Relaxed crystal structures

NbS2 (C2/m), relaxed in r2SCAN+rVV10:
{"group": "C2/m", "cell": {"a": 13.156, "b": 3.382, "c": 11.681, "beta": 115.96}, "sites": [["Nb", "2a", 0, 0, 0], ["Nb", "2c", 0, 0, 0.5], ["Nb", "4i", 0.4978, 0, 0.2643], ["S", "4i", 0.1228, 0, 0.2302], ["S", "4i", 0.1353, 0, 0.7318], ["S", "4i", 0.3676, 0, 0.5154], ["S", "4i", 0.3737, 0, 0.0225]]}

NbS2 (C2/m), relaxed in r2SCAN+rVV10:
{"group": "C2/m", "cell": {"a": 13.153, "b": 3.377, "c": 8.367, "beta": 109.01}, "sites": [["Nb", "2a", 0, 0, 0], ["Nb", "4i", 0.3417, 0, 0.6835], ["S", "4i", 0.0213, 0, 0.3084], ["S", "4i", 0.3035, 0, 0.364], ["S", "4i", 0.3572, 0, 0.9791]]}

NbV2 (Fd-3m), relaxed in r2SCAN+rVV10:
{"group": "Fd-3m", "origin": 2, "cell": {"a": 7.112}, "sites": [["Nb", "8a", 0.125, 0.125, 0.125], ["V", "16d", 0.5, 0.5, 0.5]]}

NbO2 (P42/mnm), relaxed in r2SCAN+rVV10:
{"group": "P4_2/mnm", "cell": {"a": 4.931, "c": 2.891}, "sites": [["Nb", "2a", 0, 0, 0], ["O", "4f", 0.2875, 0.2875, 0]]}

NbO2 (I41/amd), relaxed in r2SCAN+rVV10:
{"group": "I4_1/amd", "origin": 1, "cell": {"a": 4.01, "c": 8.752}, "sites": [["Nb", "4a", 0, 0, 0], ["O", "8e", 0, 0, 0.2451]]}

NbO2 (Cmmm), relaxed in r2SCAN+rVV10:
{"group": "Cmmm", "cell": {"a": 6.942, "b": 6.978, "c": 5.815}, "sites": [["Nb", "4k", 0, 0, 0.2347], ["Nb", "2b", 0.5, 0, 0], ["Nb", "2c", 0.5, 0, 0.5], ["O", "8o", 0.2879, 0, 0.2528], ["O", "4i", 0, 0.2196, 0], ["O", "4j", 0, 0.2105, 0.5]]}

NbO2 (P21/c), relaxed in optB86b-vdW:
{"group": "P2_1/c", "cell": {"a": 8.794, "b": 4.925, "c": 5.73, "beta": 120.98}, "sites": [["Nb", "2a", 0, 0, 0], ["Nb", "4e", 0.3246, 0.0074, 0.0219], ["O", "4e", 0.0983, 0.2873, 0.2896], ["O", "4e", 0.4331, 0.3043, 0.3049], ["O", "4e", 0.7578, 0.2843, 0.2741]]}

NbO2 (P21/c), relaxed in r2SCAN+rVV10:
{"group": "P2_1/c", "cell": {"a": 8.773, "b": 4.904, "c": 5.716, "beta": 120.99}, "sites": [["Nb", "2a", 0, 0, 0], ["Nb", "4e", 0.3244, 0.0072, 0.0224], ["O", "4e", 0.0992, 0.2857, 0.2909], ["O", "4e", 0.4334, 0.3036, 0.3065], ["O", "4e", 0.7578, 0.2831, 0.2739]]}

NbO2 (I41/a), relaxed in r2SCAN+rVV10:
{"group": "I4_1/a", "origin": 2, "cell": {"a": 9.661, "c": 5.989}, "sites": [["Nb", "16f", 0.0118, 0.0074, 0.2765], ["O", "16f", 0.1025, 0.4016, 0.0083], ["O", "16f", 0.1093, 0.3847, 0.4858]]}

NbO2 (P21/c), relaxed in optB86b-vdW:
{"group": "P2_1/c", "cell": {"a": 7.701, "b": 4.882, "c": 5.716, "beta": 97.75}, "sites": [["Nb", "2a", 0, 0, 0], ["Nb", "4e", 0.347, 0.0124, 0.3534], ["O", "4e", 0.0947, 0.6982, 0.8002], ["O", "4e", 0.2285, 0.2016, 0.0269], ["O", "4e", 0.4185, 0.724, 0.1374]]}
